Relaxed point defects in Pb3GeI8 (R-3m)

Each is one defect in a periodic cell, named by the atoms that it adds and removes. Nearby atoms may have rearranged, and its site needn't be the most stable one. Unless it was free, the lattice is the bulk crystal's, which may come from another functional.

One interstitial H atom (Ge7HI56Pb21, charge +1), loosely relaxed in r2SCAN+rVV10:
85
Lattice="11.146 3.8611 0 2.2292 11.5832 0 2.2292 1.287 28.2137" pbc="T T T"
Pb 0.001 0 0.006
Pb 2.233 3.858 0.007
Pb 6.688 3.861 0.001
Pb 8.917 7.722 0.01
Pb 6.692 11.58 0.006
I 2.23 1.286 1.942
I 8.911 5.145 1.946
I 4.46 5.155 1.941
I 2.227 9.011 1.936
I 6.678 9.01 1.94
I 11.146 9.023 1.938
I 8.915 12.874 1.939
I 2.239 3.902 5.289
I 6.682 3.868 5.288
I 4.448 7.778 5.299
I 8.917 7.754 5.282
I 6.656 11.618 5.303
I 11.144 11.6 5.292
I 13.374 15.464 5.296
Pb 4.461 2.602 7.219
Pb 2.232 6.467 7.22
Pb 6.689 6.458 7.193
Pb 11.153 6.472 7.201
Pb 4.45 10.323 7.245
Pb 8.901 10.326 7.202
Pb 11.15 14.181 7.224
I 11.127 9.046 9.15
I 2.227 1.331 9.198
I 4.477 5.175 9.167
I 8.927 5.196 9.151
I 6.687 9.015 9.171
I 8.923 12.889 9.173
I 13.37 12.886 9.208
I 6.741 3.935 12.415
I 2.151 3.98 12.403
I 6.738 11.563 12.418
I 13.301 15.505 12.447
I 4.427 7.712 12.502
I 8.878 7.775 12.476
I 11.123 11.567 12.512
Ge 11.05 14.427 14.018
Ge 10.999 6.445 14.083
Ge 6.54 6.589 14.085
Ge 13.289 9.991 14.051
Ge 8.988 10.343 14.077
Ge 4.669 10.477 14.074
Ge 4.576 2.586 14.15
I 2.319 1.324 15.709
I 4.469 5.064 15.755
I 8.952 5.185 15.764
I 6.625 9.04 15.768
I 11.12 8.969 15.787
I 8.849 12.963 15.75
I 13.416 12.987 15.88
H 13.401 14.067 17.253
I 2.233 3.842 19.045
I 11.14 11.588 19.034
I 13.402 15.444 19.024
I 6.705 3.867 19.052
I 4.46 7.707 19.061
I 8.905 7.726 19.054
I 6.68 11.578 19.058
Pb 4.463 2.574 21.002
Pb 6.705 6.411 21.026
Pb 8.908 10.298 20.992
Pb 13.389 10.293 20.998
Pb 11.131 14.129 21.032
Pb 11.155 6.49 21.057
Pb 4.493 10.266 21.05
I 2.244 1.276 22.931
I 4.455 5.144 22.927
I 8.934 5.13 22.934
I 6.699 9.007 22.945
I 11.151 8.984 22.944
I 13.381 12.846 22.937
I 8.944 12.862 22.932
I 6.693 3.857 26.272
I 4.464 7.711 26.264
I 8.929 7.721 26.271
I 13.38 7.717 26.271
I 6.701 11.59 26.267
I 11.15 11.571 26.266
I 13.381 15.445 26.267
Pb 6.689 9.009 28.21
Pb 13.376 12.874 28.206

One interstitial H atom (Ge7HI56Pb21, charge -1), loosely relaxed in r2SCAN+rVV10:
85
Lattice="11.146 3.8611 0 2.2292 11.5832 0 2.2292 1.287 28.2137" pbc="T T T"
Pb 0.001 0.001 0.004
Pb 2.233 3.857 0.014
Pb 6.687 3.865 -0.001
Pb 8.919 7.724 0.004
Pb 6.688 11.581 0.002
Pb 11.145 11.588 -0.001
I 8.915 5.153 1.949
I 2.226 9.008 1.95
I 6.677 9.005 1.947
I 8.912 12.874 1.947
I 2.228 1.281 1.952
I 4.459 5.16 1.953
I 11.144 9.02 1.951
I 2.224 3.867 5.252
I 6.708 3.879 5.277
I 4.462 7.729 5.283
I 8.913 7.742 5.28
I 6.681 11.58 5.276
I 11.124 11.602 5.279
I 13.382 15.424 5.277
Pb 4.473 2.585 7.209
Pb 2.225 6.44 7.217
Pb 11.15 6.427 7.214
Pb 6.697 6.443 7.253
Pb 4.464 10.292 7.259
Pb 8.912 10.305 7.253
Pb 11.148 14.165 7.276
I 2.271 1.314 9.124
I 4.433 5.165 9.132
I 11.159 8.969 9.139
I 8.934 5.161 9.177
I 6.698 9.014 9.194
I 8.906 12.876 9.171
I 13.378 12.859 9.186
H 11.161 14.163 11.276
I 6.39 3.98 12.43
I 11.126 11.257 12.418
I 13.628 15.661 12.424
I 2.217 3.836 12.524
I 8.904 7.635 12.499
I 4.393 7.772 12.468
I 6.756 11.611 12.49
Ge 11.137 14.157 12.89
Ge 4.425 2.505 14.194
Ge 2.281 6.428 14.197
Ge 6.788 6.433 14.204
Ge 11.115 6.457 14.2
Ge 4.403 10.19 14.197
Ge 8.884 10.395 14.209
I 8.886 5.233 15.735
I 8.851 12.8 15.732
I 13.468 12.828 15.723
I 2.194 1.249 15.833
I 4.477 5.115 15.815
I 6.675 8.992 15.798
I 11.184 9.083 15.827
I 6.696 3.834 19.033
I 11.144 11.6 19.046
I 13.35 15.434 19.04
I 2.23 3.86 19.058
I 4.452 7.711 19.056
I 8.922 7.738 19.051
I 6.673 11.575 19.057
Pb 4.464 2.566 20.971
Pb 6.693 6.425 20.955
Pb 11.142 6.429 20.965
Pb 4.453 10.293 20.967
Pb 8.916 10.296 20.974
Pb 13.371 10.296 20.979
Pb 11.143 14.152 20.989
I 2.229 1.286 22.929
I 4.467 5.142 22.928
I 8.924 5.146 22.935
I 6.682 8.995 22.926
I 11.153 8.997 22.931
I 8.911 12.865 22.945
I 13.387 12.862 22.946
I 6.687 3.857 26.271
I 4.459 7.71 26.272
I 8.926 7.729 26.269
I 13.381 7.721 26.267
I 6.689 11.581 26.27
I 11.152 11.578 26.269
I 13.383 15.447 26.267
Pb 6.687 9.009 28.21

One interstitial H atom (Ge7HI56Pb21, atomic moments summing to 0.7 μB), loosely relaxed in r2SCAN+rVV10:
85
Lattice="11.146 3.8611 0 2.2292 11.5832 0 2.2292 1.287 28.2137" pbc="T T T"
Pb 0.003 0.004 0.005
Pb 2.231 3.858 0.012
Pb 6.688 3.866 -0.001
Pb 8.918 7.724 0.007
Pb 6.689 11.582 0.005
Pb 11.144 11.589 0
I 2.23 1.288 1.949
I 8.913 5.148 1.946
I 4.458 5.158 1.946
I 2.227 9.013 1.941
I 6.678 9.008 1.943
I 11.143 9.021 1.945
I 8.914 12.878 1.941
I 2.227 3.874 5.238
I 6.698 3.875 5.273
I 4.45 7.746 5.271
I 8.915 7.728 5.265
I 6.692 11.592 5.268
I 11.133 11.604 5.274
I 13.372 15.436 5.278
Pb 4.452 2.59 7.18
Pb 2.227 6.43 7.186
Pb 11.165 6.447 7.185
Pb 6.677 6.458 7.197
Pb 4.481 10.309 7.211
Pb 8.915 10.289 7.205
Pb 11.143 14.165 7.202
I 2.252 1.299 9.131
I 4.454 5.164 9.126
I 8.933 5.195 9.105
I 11.154 8.996 9.139
I 13.402 12.846 9.113
I 8.88 12.864 9.109
I 6.697 9.013 9.161
H 11.144 14.165 10.78
Ge 11.134 14.161 12.328
I 6.559 3.961 12.449
I 13.533 15.476 12.444
I 2.24 3.843 12.495
I 4.428 7.739 12.492
I 8.913 7.681 12.487
I 11.091 11.437 12.451
I 6.697 11.602 12.498
Ge 4.288 2.383 14.258
Ge 2.471 6.362 14.268
Ge 6.943 6.496 14.251
Ge 11.087 6.666 14.252
Ge 4.36 10.039 14.257
Ge 8.739 10.488 14.258
I 2.204 1.281 15.845
I 4.482 5.117 15.84
I 8.948 5.293 15.776
I 11.175 9.033 15.834
I 8.785 12.807 15.792
I 13.48 12.764 15.788
I 6.693 8.999 15.853
I 6.687 3.847 19.066
I 2.225 3.86 19.104
I 4.469 7.704 19.124
I 8.911 7.743 19.118
I 6.653 11.559 19.121
I 11.137 11.579 19.078
I 13.366 15.427 19.077
Pb 4.459 2.568 21.025
Pb 6.696 6.415 21.039
Pb 11.149 6.422 21.023
Pb 8.916 10.296 21.046
Pb 13.365 10.288 21.033
Pb 11.142 14.147 21.015
Pb 4.446 10.281 21.052
I 2.24 1.286 22.957
I 4.453 5.135 22.96
I 8.94 5.122 22.957
I 6.694 8.988 22.961
I 11.147 8.984 22.958
I 8.925 12.881 22.959
I 13.35 12.852 22.967
I 6.69 3.856 26.28
I 4.458 7.711 26.279
I 8.927 7.724 26.277
I 13.379 7.721 26.282
I 6.693 11.587 26.277
I 11.151 11.579 26.28
I 13.381 15.447 26.277
Pb 6.69 9.01 28.209
